Relaxed structures: amorphous SiO2/HfO2 with an oxide layer of 50% Ge and 50% Tb

Each slab has the added oxide between SiO2 below and HfO2 above. Learned potentials melted, quenched and relaxed it. DFT then relaxed only its middle, for up to 12 steps.

A slab (Ge4Hf24O110Si24Tb4), relaxed in r2SCAN:
166
Lattice="10.5 0 0 0 10.5 0 0 0 29" pbc="T T F"
O 3.696 0.195 5.167
O 1.957 2.213 5.204
O 0.95 10.071 5.253
O 6.264 9.827 5.367
O 7.103 7.134 5.54
O 8.821 9.131 5.55
Si 2.177 0.62 5.627
O 6.562 4.452 5.635
O 9.173 5.46 5.63
O 1.336 4.87 5.721
O 0.394 7.495 5.881
Si 5.102 0.3 6.023
O 3.919 3.954 5.979
Si 7.304 8.705 5.995
Si 10.387 9.056 6.037
O 5.554 1.892 6.143
Si 2.313 3.588 6.071
Si 7.601 5.665 6.077
Si 0.138 5.901 6.231
Si 5.445 3.518 6.437
O 2.238 0.575 7.235
O 4.855 10.169 7.507
O 2.057 3.175 7.618
O 6.982 8.707 7.608
O 10.259 9.547 7.58
O 7.612 5.646 7.699
O 0.058 5.784 7.846
O 5.776 3.847 8.027
Si 1.889 1.726 8.303
O 4.657 7.613 8.412
Si 5.565 8.991 8.373
O 0.335 1.472 8.699
Si 6.919 4.729 8.831
O 2.758 5.724 8.93
Si 10.296 10.442 8.909
Si 1.102 5.471 9.162
O 3.05 1.862 9.414
Si 4.229 6.393 9.407
O 5.598 5.536 9.527
O 8.815 10.18 9.605
O 0.678 3.98 9.786
O 6.161 9.389 9.813
O 0.884 9.992 10.047
O 7.923 4.846 10.104
O 8.109 7.619 10.313
O 0.753 6.467 10.394
Si 7.708 9.21 10.352
O 5.449 1.5 10.605
Si 3.82 1.506 10.762
O 4.115 6.982 10.91
Si 7.97 6.187 11.121
O 3.112 0.148 11.297
Si 0.418 3.295 11.274
Si 1.484 0.242 11.361
O 1.248 1.881 11.403
O 9.471 2.954 11.853
O 7.522 9.68 11.896
O 9.315 5.992 12.025
Si 0.463 6.083 11.963
O 6.587 6.267 11.991
O 4.007 2.543 12.12
Si 5.615 1.922 12.213
O 1.097 4.501 12.232
Si 5.076 6.863 12.225
O 6.788 2.823 12.738
O 0.956 10.024 12.666
O 5.266 8.392 12.798
O 5.51 0.52 13.001
O 1.202 7.002 13.008
Si 6.327 9.62 13.007
O 4.139 6.069 13.278
Hf 8.629 2.449 13.636
Tb 3.078 4.111 13.849
O 9.539 8.699 13.883
O 9.643 0.818 14.033
Si 0.046 9.975 14.012
O 7.004 9.525 14.444
Tb 2.679 7.462 14.516
O 9.719 3.609 14.736
O 8.221 6.161 14.691
O 4.506 2.834 15.079
Ge 9.31 7.482 15.088
O 5.986 4.971 15.177
O 2.41 5.502 15.228
O 1.114 9.725 15.21
O 7.419 2.324 15.488
O 1.651 2.684 15.509
Ge 6.026 3.356 15.781
O 4.473 10.127 15.842
Ge 6.853 6.332 15.878
O 0.371 7.26 15.858
O 5.391 7.436 16.038
Ge 0.023 2.919 16.13
Hf 6.188 9.441 16.217
Tb 3.27 1.425 16.326
O 8.051 7.957 16.313
O 9.666 1.668 17.053
O 2.7 7.648 17.076
Tb 1.568 5.667 17.21
Hf 1.077 8.905 17.194
O 10.427 4.159 17.377
O 2.213 10.474 17.472
O 6.686 0.394 17.644
O 6.207 3.309 17.553
O 7.069 5.947 17.618
O 9.661 9.302 17.726
Hf 7.874 2.052 17.858
O 3.619 5.278 18.069
Hf 4.53 7.305 18.111
O 6.391 8.403 18.166
O 3.103 2.199 18.431
O 10.197 6.624 18.365
Hf 8.402 7.65 18.4
O 8.244 3.641 19.137
O 4.236 9.054 19.077
Hf 9.868 4.885 19.329
O 1.22 9.123 19.293
Hf 2.881 0.165 19.366
Hf 6.479 4.812 19.362
Hf 3.225 3.893 19.477
O 1.35 4.807 19.533
Hf 6.291 9.994 19.472
Hf 10.004 10.277 19.49
O 8.254 1.042 19.668
O 5.158 6.427 19.803
O 4.827 0.829 19.947
O 8.212 6.148 19.903
O 8.28 8.997 19.85
O 1.102 1.101 19.958
O 5.055 3.663 20.009
O 3.039 5.058 21.53
O 6.541 5.057 21.527
O 10.037 5.056 21.529
O 3.032 10.307 21.53
O 6.537 10.308 21.53
O 10.035 10.307 21.532
O 3.04 2.335 21.73
O 6.542 2.336 21.727
O 10.04 2.335 21.729
O 3.039 7.586 21.725
O 6.538 7.585 21.722
O 10.04 7.585 21.725
Hf 1.289 1.223 22.016
Hf 4.792 1.225 22.015
Hf 8.29 1.223 22.017
Hf 1.29 6.474 22.012
Hf 4.788 6.474 22.01
Hf 8.289 6.473 22.01
Hf 3.041 3.809 23.117
Hf 6.542 3.812 23.115
Hf 10.04 3.809 23.117
Hf 3.038 9.061 23.115
Hf 6.538 9.058 23.114
Hf 10.037 9.06 23.115
O 1.289 2.663 23.544
O 4.793 2.665 23.541
O 8.29 2.666 23.541
O 1.29 5.104 23.485
O 4.792 5.106 23.484
O 8.289 5.109 23.488
O 1.288 7.914 23.537
O 4.789 7.914 23.538
O 8.286 7.915 23.534
O 1.286 10.355 23.489
O 4.786 10.356 23.487
O 8.287 10.356 23.491

A slab (Ge4Hf24O110Si24Tb4), relaxed in r2SCAN:
166
Lattice="10.5 0 0 0 10.5 0 0 0 29" pbc="T T F"
O 6.327 1.685 5.139
O 8.274 3.358 5.058
O 5.627 4.313 5.373
O 10.084 5.055 5.467
O 4.597 10.316 5.499
O 1.891 0.118 5.598
Si 6.782 3.162 5.63
O 0.167 2.249 5.772
Si 9.652 3.538 5.914
O 1.067 7.062 5.92
O 9.02 7.674 5.939
O 9.786 10.264 5.899
O 7.184 9.766 6.002
Si 5.993 0.391 6.067
O 3.271 8.268 6.139
O 3.303 5.57 6.215
Si 3.222 9.884 6.22
Si 0.534 0.724 6.302
Si 10.114 6.482 6.278
Si 8.67 9.215 6.43
Si 4.653 4.762 6.639
Si 2.508 6.942 6.632
O 6.888 3.154 7.258
O 4.352 3.371 7.476
O 9.363 3.619 7.497
O 5.704 0.952 7.591
O 5.41 5.811 7.605
O 3.261 10.345 7.772
O 0.81 0.624 7.931
O 9.987 6.098 7.87
Si 5.638 2.513 8.064
O 8.748 9.251 8.052
O 2.224 7.022 8.224
Si 9.175 4.836 8.536
O 6.569 7.898 8.549
Si 2.168 0.381 8.821
O 7.698 5.417 8.8
Si 6.348 6.304 8.805
Si 7.708 8.858 9.246
O 5.837 2.798 9.592
O 1.897 9.356 9.598
Si 2.243 7.74 9.695
O 2.606 1.61 9.751
O 9.812 4.613 9.989
O 7.106 10.174 9.977
O 5.751 5.973 10.28
O 1.79 4.079 10.434
O 3.712 7.526 10.399
O 8.341 7.91 10.42
O 1.164 6.717 10.479
Si 0.676 5.196 10.795
Tb 6.954 4.033 10.853
Si 2.318 2.646 10.999
Si 6.543 0.156 11.434
O 4.968 10.327 11.512
Si 4.748 6.987 11.575
O 6.873 1.74 11.727
O 3.675 3.01 11.815
O 1.19 1.929 11.905
Si 7.915 7.361 11.895
O 8.226 5.759 12.002
O 6.303 7.467 12.152
O 0.208 5.054 12.339
O 4.305 5.596 12.324
O 2.145 10.019 12.309
O 10.047 10.39 12.496
O 8.562 3.394 12.558
O 7.414 9.985 12.613
Si 1.002 0.567 12.805
O 4.111 8.036 12.844
Ge 3.819 9.787 12.762
O 5.961 3.785 12.934
Si 4.299 4.066 12.9
Si 9.239 4.852 13.001
O 8.871 8.018 13.014
Ge 7.197 2.501 13.32
Si 8.858 9.636 13.318
O 4.015 0.228 14.165
O 1.006 0.979 14.343
O 3.676 3.994 14.32
O 9.081 5.081 14.528
O 7.357 1.821 14.815
Tb 5.316 7.35 14.846
O 8.837 9.952 14.865
O 5.987 9.418 15.5
O 3.722 8.391 15.83
O 1.306 5.099 15.855
Ge 1.47 1.245 15.999
O 7.157 6.76 15.979
Hf 7.397 0.134 16.132
O 3.033 2.025 16.111
Hf 2.971 4.253 16.228
Hf 4.145 10.446 16.169
O 4.165 5.907 16.366
Tb 9.817 5.45 16.509
O 0.2 2.171 16.712
O 1.915 10.253 16.797
O 5.668 1.104 16.866
Ge 7.309 7.497 17.523
Hf 3.75 7.438 17.602
O 7.862 9.201 17.558
O 8.057 1.361 17.816
O 9.099 4.023 18.023
O 2.238 3.924 18.089
O 5.421 3.904 18.14
O 3.972 9.565 18.092
O 1.853 7.716 18.205
O 8.806 6.842 18.27
O 5.707 7.674 18.282
Hf 9.796 2.07 18.43
Hf 6.333 2.191 18.547
O 10.457 0.16 18.822
Hf 1.9 9.822 18.936
O 2.485 1.14 19.265
O 3.635 6.089 19.392
Tb 9.085 9.038 19.499
O 5.603 0.791 19.611
Hf 2.156 2.964 19.709
Hf 5.255 4.957 19.79
Hf 8.735 4.974 19.787
Hf 5.328 9.397 19.766
O 0.167 5.715 19.87
O 7.01 5.863 19.927
Hf 1.76 6.752 20.001
O 0.119 2.937 20.137
O 7.367 3.233 20.105
O 0.582 8.462 20.25
O 3.494 8.611 20.294
O 7.127 8.711 20.307
O 3.949 3.404 20.371
O 1.967 4.605 21.912
O 5.468 4.609 21.913
O 8.96 4.609 21.914
O 1.967 9.854 21.907
O 5.468 9.857 21.908
O 8.958 9.858 21.908
O 1.97 2.078 22.102
O 5.472 2.081 22.108
O 8.97 2.082 22.106
O 1.969 7.328 22.104
O 5.47 7.33 22.108
O 8.968 7.331 22.106
Hf 0.22 3.194 22.394
Hf 3.72 3.194 22.394
Hf 7.22 3.199 22.397
Hf 0.22 8.442 22.39
Hf 3.721 8.443 22.391
Hf 7.219 8.447 22.394
Hf 1.97 0.606 23.49
Hf 5.471 0.608 23.494
Hf 8.969 0.609 23.492
Hf 1.97 5.857 23.494
Hf 5.471 5.858 23.498
Hf 8.968 5.859 23.497
O 0.221 1.754 23.919
O 3.719 1.753 23.92
O 7.221 1.755 23.92
O 0.218 4.563 23.865
O 3.72 4.563 23.867
O 7.217 4.565 23.875
O 0.22 7.005 23.92
O 3.719 7.005 23.921
O 7.221 7.007 23.922
O 0.217 9.813 23.86
O 3.719 9.812 23.862
O 7.218 9.814 23.87

A slab (Ge4Hf24O110Si24Tb4), relaxed in r2SCAN:
166
Lattice="10.5 0 0 0 10.5 0 0 0 30" pbc="T T F"
O 10.432 10.447 5.405
O 2.629 0.649 5.506
O 0.204 5.222 5.503
O 7.85 9.579 5.528
O 2.8 4.302 5.622
O 0.784 2.546 5.683
O 5.471 4.987 5.734
O 8.093 5.905 5.694
O 6.049 7.687 5.887
O 9.876 7.841 5.856
O 5.212 10.276 5.902
Si 1.084 0.961 5.987
Si 1.238 4.073 6.084
Si 9.383 9.387 6.098
O 4.524 2.376 6.218
Si 6.55 6.152 6.201
Si 9.622 6.257 6.203
Si 4.257 4.004 6.318
Si 6.425 9.243 6.286
Si 4.026 0.804 6.374
O 1.032 0.646 7.574
O 1.184 4.244 7.696
O 9.28 9.691 7.703
O 6.723 6.075 7.795
O 9.85 6.064 7.822
O 3.598 0.367 7.908
O 4.113 4.438 7.875
O 6.734 9.429 7.888
Si 2.177 0.593 8.696
O 7.815 1.216 8.742
Si 0.467 5.274 8.716
Si 8.024 10.09 8.652
O 5.628 2.714 9.021
Si 4.685 4.01 9.31
O 2.143 2.031 9.413
Si 6.69 6.173 9.408
O 1.549 6.192 9.461
Si 6.933 2.123 9.746
O 10.246 4.376 9.838
O 1.796 10.043 9.868
O 5.648 5.095 9.977
O 6.144 7.563 9.968
O 8.114 5.849 10.122
O 8.254 9.494 10.131
O 7.912 3.25 10.303
O 3.501 3.914 10.391
O 3.544 7.501 10.493
Si 8.85 4.496 10.598
Si 2.584 2.657 10.831
Si 2.118 6.817 10.855
O 6.383 1.298 10.994
Si 5.009 7.857 11.101
O 1.052 7.987 11.24
O 5.184 9.49 11.187
Si 1.25 9.57 11.321
O 3.649 1.629 11.525
Si 8.768 9.46 11.661
O 10.249 10.124 11.733
Si 6.1 0.055 11.929
O 1.408 2.946 11.858
O 2.16 5.857 12.14
O 9.266 4.479 12.189
O 8.707 7.96 12.257
O 5.207 7.228 12.54
O 2.328 9.897 12.51
O 7.597 10.233 12.551
Ge 3.446 0.663 12.931
O 5.228 0.432 13.287
Tb 1.017 4.442 13.262
O 7.255 3.17 13.451
Si 8.29 4.352 13.548
O 7.716 5.89 13.666
Si 8.635 7.223 13.683
O 3.124 4.182 14.125
Tb 4.108 6.224 14.109
O 10.19 6.792 14.056
O 2.904 1.322 14.412
O 9.427 4.21 14.725
Tb 6.906 1.446 14.768
O 8.106 8.267 14.837
O 2.361 7.299 14.893
Ge 3.335 2.839 15.221
Ge 0.791 7.095 15.417
O 8.787 0.651 15.642
O 4.926 2.698 15.9
O 5.133 6.186 15.926
O 1.932 2.958 16.207
O 7.462 3.092 16.246
O 10.448 8.34 16.42
O 0.512 5.69 16.48
Ge 8.643 8.025 16.477
Hf 8.909 4.384 16.747
O 6.112 0.542 16.752
O 8.202 6.359 16.849
Si 9.2 1.172 17.059
O 9.944 2.653 17.111
Hf 6.037 2.557 17.658
Tb 5.912 5.956 17.784
O 8.424 9.156 17.788
O 0.008 0.512 17.931
Hf 1.354 2.477 18.015
O 2.004 7.787 18.229
O 2.724 1.129 18.268
O 8.097 1.223 18.306
Hf 6.264 10.014 18.423
O 4.837 3.936 18.524
O 7.406 4.15 18.463
Hf 0.933 5.941 18.466
O 2.087 4.273 18.574
Hf 0.479 9.09 18.563
O 9.871 4.696 18.737
O 6.559 7.915 18.657
O 9.989 7.346 19.012
O 5.457 1.291 19.199
O 4.404 9.466 19.213
O 4.332 6.383 19.328
Hf 8.188 8.053 19.804
Hf 3.613 0.831 19.946
Hf 3.591 4.535 19.94
Hf 3.295 7.938 19.899
Hf 9.45 1.093 19.979
O 0.536 2.3 20.031
O 1.828 9.65 20.148
O 9.675 9.582 20.073
Hf 8.499 4.313 20.162
O 1.942 6.168 20.253
O 7.138 9.79 20.336
O 3.211 2.659 20.6
O 7.649 6.173 20.58
O 8.262 2.428 20.725
O 4.824 8.064 21.588
O 10.159 4.56 21.712
O 4.894 4.793 21.712
O 10.317 0.787 21.929
O 10.298 7.81 21.917
O 2.262 7.93 21.908
O 5.074 0.965 21.965
O 2.34 4.468 21.967
O 2.28 0.812 22.053
Hf 1.439 2.676 22.195
Hf 1.233 6.131 22.213
Hf 6.266 9.625 22.201
O 7.535 4.169 22.257
Hf 1.151 9.627 22.277
Hf 6.476 5.995 22.384
O 7.511 8.021 22.428
O 7.585 0.537 22.853
Hf 6.387 2.474 23.343
Hf 3.75 7.903 23.322
Hf 9.114 4.354 23.441
Hf 3.869 4.604 23.476
Hf 9.172 7.696 23.479
Hf 3.801 0.717 23.575
Hf 9.346 1.017 23.574
O 3.026 2.681 23.645
O 0.11 2.68 23.72
O 10.419 6.106 23.783
O 2.606 6.221 23.811
O 5.098 6.433 23.758
O 5.045 9.44 23.77
O 7.979 6.047 23.902
O 2.495 9.564 23.884
O 10.018 9.591 23.927
O 8.197 2.626 24.283
O 5.558 3.96 24.262
O 5.327 1.407 24.582

A slab (Ge4Hf24O110Si24Tb4), relaxed in r2SCAN:
166
Lattice="10.5 0 0 0 10.5 0 0 0 29" pbc="T T F"
O 8.019 7.15 5.141
O 6.321 9.27 5.246
O 5.318 6.712 5.393
O 4.869 4.063 5.534
O 8.17 0.663 5.596
Si 6.573 7.713 5.719
O 5.598 1.404 5.768
O 0.346 6.641 5.788
O 3.066 2.214 5.946
Si 6.651 0.181 6.033
O 2.818 5.676 6.039
Si 4.449 5.534 6.133
O 0.367 1.914 6.184
Si 9.285 6.987 6.179
Si 4.62 2.615 6.266
O 8.524 3.012 6.365
Si 9.27 1.555 6.461
O 1.88 10.378 6.511
Si 1.857 1.486 6.743
Si 1.638 6.504 6.79
O 9.398 8.479 6.832
O 8.886 5.684 7.062
O 2.342 7.92 7.11
O 6.735 7.722 7.339
Si 8.494 4.187 7.478
O 6.513 10.289 7.631
O 4.791 5.529 7.729
Si 1.972 9.331 7.745
O 9.37 0.597 7.785
O 4.869 2.918 7.867
Si 9.541 9.507 8.088
O 7.057 4.287 8.178
O 2.27 1.735 8.331
O 1.124 5.967 8.256
Si 6.81 8.898 8.449
O 9.59 3.572 8.506
Si 5.484 4.293 8.523
O 0.569 9.319 8.581
O 3.149 9.835 8.737
O 8.339 9.015 9.09
Si 2.999 0.741 9.518
O 5.799 8.788 9.675
Si 1.308 5.895 9.828
Si 10.223 3.479 9.994
O 1.181 4.263 10.036
O 4.993 4.53 10.016
O 4.487 0.627 10.274
O 10.315 1.933 10.338
O 2.526 6.853 10.293
O 1.99 0.612 10.739
O 0.105 6.46 10.769
Si 5.113 9.706 10.842
O 9.409 4.215 11.233
Si 0.595 1.027 11.448
O 4.016 8.694 11.518
Si 4.556 4.531 11.582
O 3.276 3.504 11.693
Si 3.116 7.373 11.733
O 6.313 9.961 11.929
O 10.204 10.286 11.851
Si 10.236 5.419 12
O 3.894 5.984 12.165
O 5.881 4.256 12.38
Tb 8.861 8.677 12.525
O 1.111 2.09 12.621
O 1.096 4.786 12.741
Si 2.071 3.38 12.793
O 9.313 6.295 12.935
O 2.038 7.686 12.961
O 6.992 7.383 13.164
Si 6.341 0.004 13.519
O 5.703 1.432 13.553
Tb 7.438 5.091 13.565
O 7.851 10.067 14.043
O 2.779 3.532 14.228
O 10.152 8.783 14.217
Ge 5.93 7.864 14.426
Si 1.257 8.47 14.354
O 5.395 9.501 14.443
Tb 2.611 5.781 14.544
O 8.787 3.806 14.642
O 4.544 6.844 14.598
O 2.038 9.875 14.621
O 5.853 4.457 15.078
Tb 4.95 2.483 15.25
O 1.343 7.244 15.388
O 9.945 1.374 15.609
Ge 8.626 2.6 15.83
O 7.071 1.72 15.909
O 6.689 7.006 15.857
Hf 1.423 0.7 15.991
Hf 9.025 9.828 15.983
Ge 5.309 5.763 16.068
O 3.157 1.795 16.346
O 3.63 5.658 16.567
O 0.3 9.728 16.651
O 8.76 8.223 17.308
O 8.464 3.046 17.536
O 8.333 0.229 17.635
O 5.193 2.781 17.74
O 5.914 5.325 17.688
O 5.126 0.326 17.84
O 2.052 0.502 17.933
O 1.534 5.571 17.898
O 8.815 5.744 17.878
O 5.148 7.832 17.931
O 1.746 8.11 17.937
Hf 6.896 1.664 18.112
Hf 0.001 6.946 18.109
Hf 7.139 6.994 18.122
Ge 3.641 1.499 18.163
Hf 3.303 6.947 18.248
O 3.215 3.051 19.081
O 10.491 3.208 19.262
Hf 5.291 4.228 19.296
Hf 8.791 4.262 19.287
Hf 1.593 4.244 19.405
Hf 5.198 9.441 19.363
Hf 1.632 9.616 19.365
Hf 8.801 9.707 19.355
O 10.344 8.364 19.497
O 7.104 8.464 19.468
O 6.999 3.149 19.563
O 3.6 5.596 19.73
O 3.435 8.456 19.695
O 10.463 0.342 19.826
O 3.606 0.495 19.808
O 6.989 0.461 19.799
O 6.974 5.72 19.805
O 10.449 5.734 19.839
O 1.742 4.532 21.459
O 5.237 4.534 21.462
O 8.746 4.536 21.462
O 1.737 9.783 21.454
O 5.247 9.784 21.455
O 8.741 9.786 21.454
O 1.746 1.811 21.642
O 5.24 1.812 21.648
O 8.743 1.811 21.648
O 5.242 7.06 21.65
O 1.743 7.058 21.652
O 8.74 7.06 21.65
Hf 3.492 0.694 21.933
Hf 6.991 0.695 21.936
Hf 10.493 0.692 21.935
Hf 3.492 5.941 21.945
Hf 6.991 5.944 21.942
Hf 10.491 5.941 21.945
Hf 1.744 3.276 23.041
Hf 5.241 3.277 23.043
Hf 8.745 3.277 23.041
Hf 1.742 8.527 23.039
Hf 5.243 8.528 23.039
Hf 8.742 8.531 23.039
O 3.487 4.567 23.418
O 6.992 4.57 23.413
O 10.496 4.57 23.419
O 3.489 9.818 23.401
O 6.994 9.823 23.411
O 10.491 9.821 23.41
O 3.491 2.124 23.468
O 6.991 2.13 23.464
O 10.495 2.127 23.461
O 3.494 7.378 23.471
O 6.99 7.381 23.468
O 10.49 7.38 23.467

A slab (Ge4Hf24O110Si24Tb4), relaxed in r2SCAN:
166
Lattice="10.5 0 0 0 10.5 0 0 0 29" pbc="T T F"
O 5.676 0.878 5.006
O 5.989 3.707 5.138
O 4.788 8.552 5.221
O 7.83 5.786 5.413
O 5.156 6.067 5.768
Si 5.198 10.013 5.825
Si 5.959 2.256 5.888
Si 6.423 5.077 5.914
O -0.001 6.681 5.861
O 2.629 6.923 5.9
Si 4.192 7.309 6.128
O 2.158 2.069 6.282
O 1.403 4.589 6.277
Si 8.938 6.659 6.268
O 8.448 8.192 6.261
O 8.978 0.225 6.496
O 7.445 2.252 6.511
O 3.774 10.405 6.494
Si 1.363 6.176 6.6
O 10.113 2.678 6.804
O 6.44 9.789 6.846
O 4.737 2.256 6.988
Si 1.163 3.161 6.964
Si 3.377 1.341 7.078
Si 8.837 1.728 7.108
Si 8.029 9.513 7.054
O 6.666 4.734 7.508
O 4.245 7.67 7.725
O 8.926 6.031 7.779
O 1.363 6.406 8.228
O 6.693 7.176 8.349
O 1.645 3.34 8.519
Si 7.486 5.762 8.462
O 2.813 1.052 8.575
O 8.643 1.626 8.716
O 8.263 9.516 8.664
Si 5.213 7.354 8.966
Si 2.54 2.419 9.5
Si 8.169 0.349 9.577
O 4.774 5.97 9.741
Si 1.18 6.432 9.823
O 3.78 3.394 9.944
O 7.799 5.058 9.878
O 5.214 8.606 9.994
O 6.643 0.386 10.111
O 10.217 5.938 10.28
O 1.272 7.961 10.335
O 2.314 5.5 10.528
Si 3.827 4.917 10.585
O 9.906 3.443 10.748
O 9.162 0.304 10.813
O 1.659 2.062 10.807
Si 9.137 4.881 10.796
Si 5.801 9.764 10.932
O 4.65 0.125 11.699
Si 0.565 2.845 11.702
Si 1.237 8.419 11.896
O 0.843 10.017 11.975
O 4.35 4.784 12.12
O 6.772 9.108 12.091
Si 9.956 0.255 12.18
O 8.63 5.065 12.296
O 2.828 8.357 12.314
O 10.312 1.753 12.718
O 1.208 3.796 12.825
O 0.176 7.651 12.827
Si 4.825 0.723 13.188
O 8.96 10.074 13.274
O 4.396 2.248 13.364
Si 7.34 9.771 13.474
Ge 4.782 3.977 13.607
O 6.408 0.627 13.657
O 6.467 4.305 13.905
Ge 8.115 4.846 13.921
Ge 3.18 8.529 13.998
O 4.104 10.154 14.25
O 3.942 7.15 14.625
Hf 0.614 3.331 14.658
O 8.663 6.277 14.747
Tb 9.824 8.278 14.752
O 1.679 8.898 14.829
O 9.08 3.7 14.919
O 7.313 9.013 14.862
O 3.87 4.268 15.079
O 0.768 5.038 15.533
O 1.813 2.18 15.701
Tb 2.651 6.126 16.104
O 10.1 10.295 16.065
Tb 5.764 10.455 16.152
O 5.762 2.266 16.261
Tb 1.901 10.441 16.378
Hf 9.358 5.458 16.612
O 7.722 0.906 16.742
Hf 3.839 2.848 16.72
O 10.437 7.356 16.71
O 3.816 0.827 17.006
Si 9.052 0.126 17.221
O 7.75 6.513 17.201
O 3.067 8.09 17.157
O 2.703 4.39 17.564
O 8.338 3.992 17.823
Hf 6.957 2.561 17.956
O 5.677 9.219 18.04
O 8.598 9.232 18.062
O 5.184 3.533 18.235
O 10.471 5.352 18.344
O 1.372 9.719 18.379
O 9.522 0.996 18.542
Hf 7.032 7.608 18.613
O 4.809 6.583 18.746
Hf 0.22 7.786 18.67
Ge 3.407 7.663 18.808
O 1.5 2.283 19.023
O 1.919 6.769 19.234
Hf 1.606 4.241 19.324
O 6.808 1.024 19.362
O 9.065 7.084 19.492
Hf 8.726 5.018 19.727
Hf 5.197 10.288 19.745
Hf 1.703 0.525 19.835
Hf 5.266 4.842 19.788
O 3.603 0.894 19.901
O 6.899 6.11 19.924
Hf 8.566 10.324 19.89
O 3.681 8.797 20.132
O 7.006 3.669 20.159
O 3.417 4.095 20.292
O 6.969 9.052 20.293
O 10.341 9.311 20.282
O 10.312 3.874 20.355
O 1.678 5.018 21.917
O 5.176 5.021 21.917
O 8.669 5.022 21.918
O 1.677 10.268 21.918
O 5.177 10.272 21.918
O 8.67 10.273 21.919
O 1.682 2.493 22.109
O 5.182 2.495 22.114
O 8.681 2.497 22.115
O 1.682 7.743 22.11
O 5.183 7.746 22.115
O 8.68 7.747 22.115
Hf 3.432 3.61 22.401
Hf 6.93 3.612 22.404
Hf 10.432 3.609 22.401
Hf 3.433 8.86 22.403
Hf 6.93 8.863 22.406
Hf 10.432 8.859 22.402
Hf 1.682 1.023 23.501
Hf 5.181 1.024 23.504
Hf 8.681 1.026 23.504
Hf 1.682 6.272 23.5
Hf 5.182 6.273 23.503
Hf 8.681 6.276 23.503
O 3.429 2.171 23.928
O 6.933 2.175 23.93
O 10.434 2.171 23.928
O 3.431 4.979 23.873
O 6.926 4.982 23.876
O 10.428 4.98 23.869
O 3.431 7.421 23.929
O 6.933 7.424 23.93
O 10.434 7.421 23.927
O 3.432 10.23 23.874
O 6.927 10.233 23.878
O 10.428 10.23 23.871
